Relaxed point defects in Sr2TiO4 (I4/mmm)

Each is one defect in a periodic cell, named by the atoms that it adds and removes. Nearby atoms may have rearranged, and its site needn't be the most stable one. Unless it was free, the lattice is the bulk crystal's, which may come from another functional.

One interstitial O atom (O37Sr18Ti9), relaxed in r2SCAN with the lattice free:
64
Lattice="-5.8501 -5.8634 6.2963 -5.8501 5.8635 6.2964 -5.8501 5.8634 -6.2963" pbc="T T T"
O -7.799 3.202 -2.094
O -7.799 4.647 -2.093
Sr -9.852 1.865 -1.83
Sr -5.747 1.865 -1.83
Sr -9.852 5.984 -1.83
O -9.722 3.924 -0.109
O -5.877 3.924 -0.109
Ti -11.702 0.007 0.034
Ti -7.799 0.022 0.01
Ti -3.896 0.007 0.034
O -1.949 0.018 0.039
O -3.894 1.971 -0.004
Ti -7.799 3.925 -0.012
Ti -11.702 7.844 0.034
O -9.758 7.851 -0.012
O -11.723 9.788 0.029
O -7.799 1.926 0.126
O -7.799 5.923 0.126
Sr -9.743 1.977 1.816
Sr -5.855 1.977 1.816
Sr -9.743 5.873 1.816
O -7.799 3.925 1.921
O -7.799 -0.053 2.007
O -11.657 0.046 1.98
O -3.941 0.046 1.98
O -11.635 3.924 1.971
O -3.963 3.924 1.971
O -11.657 7.801 1.98
O -9.703 -1.94 4.315
O -5.895 -1.94 4.315
O -13.649 1.982 4.312
O -9.72 1.99 4.31
O -5.878 1.99 4.31
O -13.649 5.868 4.313
O -9.72 5.858 4.31
O -5.878 5.858 4.31
Sr -7.799 -3.903 4.474
Sr -7.799 0.026 4.474
Sr -11.597 0.12 4.467
Sr -15.603 3.925 4.477
Sr -11.696 3.925 4.477
Sr -7.799 3.925 4.465
O -5.854 -3.893 6.293
Ti -9.746 -1.938 6.278
O -7.799 -1.939 6.337
Ti -5.853 -1.938 6.278
O -9.745 0.014 6.292
O -5.854 0.014 6.292
Ti -13.649 1.964 6.306
O -11.69 1.988 6.284
Ti -9.746 1.98 6.33
O -7.799 1.967 6.336
O -13.649 3.925 6.29
O -9.726 3.924 6.325
O -15.608 5.861 6.285
O -11.69 5.861 6.285
Sr -7.799 -3.895 8.131
Sr -11.705 0.01 8.113
Sr -7.799 0.019 8.131
Sr -15.556 3.925 8.13
Sr -11.743 3.925 8.13
Sr -7.799 3.926 8.108
O -9.792 1.938 8.276
O -13.649 2.038 8.303
